Relaxed surfaces of HfCd4Pb2O8 (I4/mmm)

Miller indices refer to the conventional cell with roughly a = 6.8 Å, c = 9.7 Å. A slab's termination, or an adsorbate's site, needn't be the most stable one. Unless it was free, the lattice is the bulk crystal's, which may come from another functional.

A (001) slab (12 Cd, 3 Hf, 24 O and 6 Pb atoms), relaxed in r2SCAN with the first 15 atoms held:
45
Lattice="6.8554 0 0 0 6.8554 0 0 0 27.494" pbc="T T F"
Pb 3.428 0 12.377
O 1.947 1.947 12.377
O 4.909 1.947 12.377
Pb 0 3.428 12.377
Hf 3.428 3.428 12.377
O 1.947 4.909 12.377
O 4.909 4.909 12.377
O 3.428 3.428 14.516
O 3.428 0 14.816
Cd 1.714 1.714 14.816
Cd 5.142 1.714 14.816
O 0 3.428 14.816
Cd 1.714 5.142 14.816
Cd 5.142 5.142 14.816
O 0 0 15.117
Pb 3.428 0 7.333
Pb 0 3.428 7.333
O 1.444 1.444 7.805
O 5.411 1.444 7.805
O 1.444 5.411 7.805
O 5.411 5.411 7.805
Hf 0 0 8.091
O 3.428 0 9.724
O 0 3.428 9.724
Cd 1.761 1.761 9.973
Cd 5.095 1.761 9.973
Cd 1.761 5.095 9.973
Cd 5.095 5.095 9.973
O 0 0 10.061
O 3.428 3.428 10.294
O 1.482 1.482 17.198
O 5.373 1.482 17.198
O 1.482 5.373 17.198
O 5.373 5.373 17.198
Hf 0 0 17.257
Pb 3.428 0 17.277
Pb 0 3.428 17.277
O 0 0 19.368
Cd 1.789 1.789 19.593
Cd 5.066 1.789 19.593
Cd 1.789 5.066 19.593
Cd 5.066 5.066 19.593
O 3.428 3.428 19.748
O 3.428 0 19.762
O 0 3.428 19.762

A (110) slab (12 Cd, 3 Hf, 24 O and 6 Pb atoms), relaxed in r2SCAN with the first 15 atoms held:
45
Lattice="6.8766 0 0 0.0424 6.8765 0 0 0 27.448" pbc="T T F"
O 3.46 3.438 12.348
O 3.438 0 12.677
Cd 1.73 1.719 12.677
Pb 5.168 1.719 12.677
O 0.021 3.438 12.677
Pb 1.751 5.157 12.677
Cd 5.189 5.157 12.677
O 0 0 13.006
Hf 0 0 15.1
Cd 3.438 0 15.1
O 1.517 1.507 15.1
O 5.4 1.486 15.1
Cd 0.021 3.438 15.1
O 1.519 5.391 15.1
O 5.402 5.369 15.1
Pb 5.127 1.76 7.623
Pb 1.792 5.116 7.623
O 0 0 7.909
O 3.46 3.438 8.147
O 3.438 0 8.154
O 0.021 3.438 8.154
Cd 1.52 1.511 8.281
Cd 5.399 5.366 8.281
O 4.933 1.956 10.016
O 1.986 4.921 10.016
Hf 3.46 3.438 10.195
Cd 3.438 0 10.341
Cd 0.021 3.438 10.341
O 1.959 1.947 10.443
O 4.96 4.929 10.443
O 0 0 17.167
O 3.438 0 17.401
Cd 1.778 1.767 17.403
O 0.021 3.438 17.401
Cd 5.141 5.109 17.403
Pb 5.244 1.643 17.614
Pb 1.675 5.234 17.614
O 3.46 3.438 17.752
O 1.962 1.95 19.658
O 4.957 4.927 19.658
Hf 3.46 3.438 19.753
Cd 3.438 0 19.884
Cd 0.021 3.438 19.884
O 4.859 2.03 20.186
O 2.06 4.846 20.186

A (103) slab (16 Cd, 4 Hf, 32 O and 8 Pb atoms), relaxed in r2SCAN with the first 23 atoms held:
60
Lattice="6.8554 0 0 3.4277 11.3812 0 0 0 26.4804" pbc="T T F"
O 6.855 5.097 11.364
O 3.428 5.226 11.636
O 4.909 10.706 11.735
O 8.802 10.706 11.735
Cd 1.714 3.677 12.37
Cd 5.142 3.677 12.37
Hf 3.428 9.368 12.37
Pb 6.855 9.368 12.37
O 4.909 8.03 13.005
O 8.802 8.03 13.005
O 6.855 2.129 13.105
O 3.428 2.257 13.376
Cd 1.714 0.58 13.839
Cd 5.142 0.58 13.839
Pb 3.428 6.271 13.839
O 3.428 10.284 14.302
O 6.855 10.413 14.574
O 1.947 4.512 14.673
O 4.909 4.512 14.673
Hf 3.428 3.174 15.308
Pb 6.855 3.174 15.308
Cd 5.142 8.864 15.308
Cd 8.569 8.864 15.308
Pb 6.855 7.107 7.825
O 6.855 2.794 7.919
Cd 1.652 1.455 8.309
Cd 5.203 1.455 8.309
O 3.428 0.319 8.527
O 3.428 11.082 8.689
O 5.48 5.784 8.957
O 8.231 5.784 8.957
Pb 3.428 4.339 9.313
Hf 6.855 4.22 9.459
O 6.855 8.544 9.531
Cd 5.124 9.919 9.469
Cd 8.587 9.919 9.469
O 1.591 3.085 10.191
O 5.264 3.085 10.191
O 3.428 8.396 10.48
Pb 6.855 1.087 11.018
Cd 5.134 6.763 11.01
Cd 8.577 6.763 11.01
O 1.936 1.802 15.784
O 4.919 1.802 15.784
O 6.855 7.21 15.966
O 3.428 7.427 16.035
Cd 1.805 5.726 16.724
Cd 5.051 5.726 16.724
O 3.428 4.172 17.134
Pb 3.428 0.003 17.151
O 5.45 9.494 17.409
O 8.261 9.494 17.409
O 6.855 3.714 17.727
Hf 6.855 7.964 17.815
Cd 1.801 2.831 18.299
Cd 5.054 2.831 18.299
O 5.278 6.916 18.498
O 8.433 6.916 18.498
Pb 3.428 8.391 18.5
O 3.428 1.76 18.955
